Relaxed structures: Ti5Al2CN2

One point defect at a time was put into Ti5Al2CN2: C vacancy; N-on-C antisite; Ti vacancy (next to 3 C). The perfect cell has 40 atoms. Its lattice was held, and the atoms relaxed.

A neutral C vacancy in Ti5Al2CN2 (R-3m), 40-atom cell, relaxed in r2SCAN:
{"group": "R-3m", "cell": {"a": 6.033, "c": 48.154}, "sites": [["Al", "6c", 0, 0, 0.4051], ["Al", "18h", 0.0004, 0.5002, 0.4048], ["C", "9e", 0, 0.5, 0], ["N", "6c", 0, 0, 0.1408], ["N", "18h", 0.0003, 0.5001, 0.1409], ["Ti", "3b", 0, 0, 0.5], ["Ti", "6c", 0, 0, 0.2153], ["Ti", "6c", 0, 0, 0.3093], ["Ti", "9d", 0, 0.5, 0.5], ["Ti", "18h", 0.0001, 0.5, 0.2156], ["Ti", "18h", 0.0104, 0.5052, 0.3085]]}

A neutral C vacancy in Ti5Al2CN2 (R-3m), 40-atom cell, relaxed in PBEsol:
{"group": "R-3m", "cell": {"a": 6.008, "c": 47.777}, "sites": [["Al", "6c", 0, 0, 0.0949], ["Al", "18h", 0.0001, 0.5, 0.9049], ["C", "9d", 0, 0.5, 0.5], ["N", "6c", 0, 0, 0.3592], ["N", "18h", 0.0003, 0.5001, 0.6408], ["Ti", "3a", 0, 0, 0], ["Ti", "6c", 0, 0, 0.1907], ["Ti", "6c", 0, 0, 0.285], ["Ti", "9e", 0, 0.5, 0], ["Ti", "18h", 0.0001, 0.5, 0.7152], ["Ti", "18h", 0.0099, 0.5049, 0.8087]]}

A neutral N-on-C antisite in Ti5Al2CN2 (R-3m), 40-atom cell, relaxed in r2SCAN:
{"group": "R-3m", "cell": {"a": 6.033, "c": 48.154}, "sites": [["Al", "6c", 0, 0, 0.4045], ["Al", "18h", 0.0013, 0.5006, 0.5953], ["C", "9e", 0, 0.5, 0], ["N", "3a", 0, 0, 0], ["N", "6c", 0, 0, 0.1408], ["N", "18h", 0.0001, 0.5001, 0.8592], ["Ti", "3b", 0, 0, 0.5], ["Ti", "6c", 0, 0, 0.2158], ["Ti", "6c", 0, 0, 0.3091], ["Ti", "9d", 0, 0.5, 0.5], ["Ti", "18h", 0.0001, 0.5001, 0.2157], ["Ti", "18h", 0.0019, 0.501, 0.6906]]}

A neutral N-on-C antisite in Ti5Al2CN2 (R-3m), 40-atom cell, relaxed in PBEsol:
{"group": "R-3m", "cell": {"a": 6.008, "c": 47.777}, "sites": [["Al", "6c", 0, 0, 0.0954], ["Al", "18h", 0.0011, 0.5005, 0.0952], ["C", "9d", 0, 0.5, 0.5], ["N", "3b", 0, 0, 0.5], ["N", "6c", 0, 0, 0.3592], ["N", "18h", 0.0001, 0.5001, 0.3592], ["Ti", "3a", 0, 0, 0], ["Ti", "6c", 0, 0, 0.1908], ["Ti", "6c", 0, 0, 0.2846], ["Ti", "9e", 0, 0.5, 0], ["Ti", "18h", 0.0001, 0.5001, 0.7153], ["Ti", "18h", 0.0021, 0.5011, 0.1905]]}

A neutral Ti vacancy (next to 3 C) in Ti5Al2CN2 (R-3m), 40-atom cell, relaxed in r2SCAN:
{"group": "R3m", "cell": {"a": 6.033, "c": 48.154}, "sites": [["Al", "3a", 0, 0, 0.0952], ["Al", "3a", 0, 0, 0.9045], ["Al", "9b", 0.1686, 0.3371, 0.2382], ["Al", "9b", 0.169, 0.3381, 0.4286], ["C", "3a", 0, 0, 0.4994], ["C", "9b", 0.1725, 0.345, 0.8344], ["N", "3a", 0, 0, 0.3589], ["N", "3a", 0, 0, 0.6407], ["N", "9b", 0.1667, 0.3335, 0.974], ["N", "9b", 0.1667, 0.3335, 0.6924], ["Ti", "3a", 0, 0, 0.192], ["Ti", "3a", 0, 0, 0.2845], ["Ti", "3a", 0, 0, 0.7148], ["Ti", "3a", 0, 0, 0], ["Ti", "9b", 0, 0.5, 0.2847], ["Ti", "9b", 0.0007, 0.5003, 0.9998], ["Ti", "9b", 0.0049, 0.5025, 0.8097], ["Ti", "9b", 0.167, 0.3339, 0.0485], ["Ti", "9b", 0.1706, 0.3412, 0.5231]]}

A neutral Ti vacancy (next to 3 C) in Ti5Al2CN2 (R-3m), 40-atom cell, relaxed in PBEsol:
{"group": "R3m", "cell": {"a": 6.008, "c": 47.777}, "sites": [["Al", "3a", 0, 0, 0.0952], ["Al", "3a", 0, 0, 0.9045], ["Al", "9b", 0.1683, 0.3366, 0.2382], ["Al", "9b", 0.1692, 0.3384, 0.4286], ["C", "3a", 0, 0, 0.4995], ["C", "9b", 0.1716, 0.3433, 0.8341], ["N", "3a", 0, 0, 0.359], ["N", "3a", 0, 0, 0.6407], ["N", "9b", 0.1667, 0.3334, 0.974], ["N", "9b", 0.1668, 0.3336, 0.6925], ["Ti", "3a", 0, 0, 0.1918], ["Ti", "3a", 0, 0, 0.2848], ["Ti", "3a", 0, 0, 0.7145], ["Ti", "3a", 0, 0, 0], ["Ti", "9b", 0.0001, 0.5, 0.2851], ["Ti", "9b", 0.0007, 0.5003, 0.9999], ["Ti", "9b", 0.0046, 0.5023, 0.8098], ["Ti", "9b", 0.1668, 0.3337, 0.0482], ["Ti", "9b", 0.1705, 0.3409, 0.5231]]}
